Relaxed surfaces of MgV2Be2O8 (P-3)

Miller indices refer to the conventional cell with roughly a = 4.9 Å, c = 6.7 Å. A slab's termination, or an adsorbate's site, needn't be the most stable one. Unless it was free, the lattice is the bulk crystal's, which may come from another functional.

A (01-11) slab (6 Be, 3 Mg, 24 O and 6 V atoms), relaxed in r2SCAN:
39
Lattice="4.9103 0 0 -2.4552 8.0857 0 0 0 25.2035" pbc="T T F"
O -0.866 5.65 7.367
Be 2.658 5.12 7.815
O 2.436 3.647 8.074
O 1.738 6.284 8.322
O 3.3 1.037 8.364
V 0.084 5.846 8.738
V 2.504 2.283 9.1
Mg 4.882 0.008 9.171
O 0.861 1.83 9.54
O 0.078 4.411 9.565
O -0.701 7.083 9.694
Be 0.027 2.991 10.361
O 3.362 2.6 10.593
O 1.546 7.808 10.977
Be -0.011 7.335 11.151
O 0.733 3.256 11.845
O -0.014 5.936 11.941
O 1.627 0.389 12.001
V 2.459 8.046 12.431
Mg 2.455 2.237 12.602
V -0.004 4.512 12.772
O 3.283 4.084 13.202
O 2.469 6.623 13.263
O 4.177 1.217 13.358
Be 2.466 5.224 14.052
O 0.909 4.75 14.227
O 1.548 1.873 14.611
Be -0.027 1.482 14.842
O 3.156 5.476 15.51
O 4.832 0.062 15.639
O 4.049 2.643 15.664
Mg 0.028 4.465 16.032
V 2.406 2.19 16.103
V 2.371 6.712 16.465
O 1.611 3.436 16.839
O 0.718 6.275 16.882
O 2.474 0.826 17.129
Be -0.203 7.438 17.388
O -1.589 6.908 17.836

A (0001) slab (4 Be, 2 Mg, 16 O and 4 V atoms), relaxed in r2SCAN:
26
Lattice="4.9103 0 0 -2.4552 4.2525 0 0 0 28.4011" pbc="T T F"
O 2.455 1.417 7.296
V 2.455 1.417 8.869
Be 0 2.835 9.37
O -0.785 1.512 9.471
O 1.538 2.817 9.471
O -0.753 4.176 9.471
Mg 0 0 10.709
O 3.179 0.037 12.005
O 0.898 1.481 12.005
O 3.288 2.734 12.005
Be 2.455 1.417 12.528
V 0 2.835 12.608
O 2.455 1.417 14.14
O 0 2.835 14.261
V 2.455 1.417 15.793
Be 0 2.835 15.873
O -0.833 1.518 16.396
O 1.557 2.772 16.396
O -0.724 4.215 16.396
Mg 0 0 17.692
O 3.209 0.076 18.93
O 0.917 1.436 18.93
O 3.24 2.741 18.93
Be 2.455 1.417 19.031
V 0 2.835 19.532
O 0 2.835 21.105
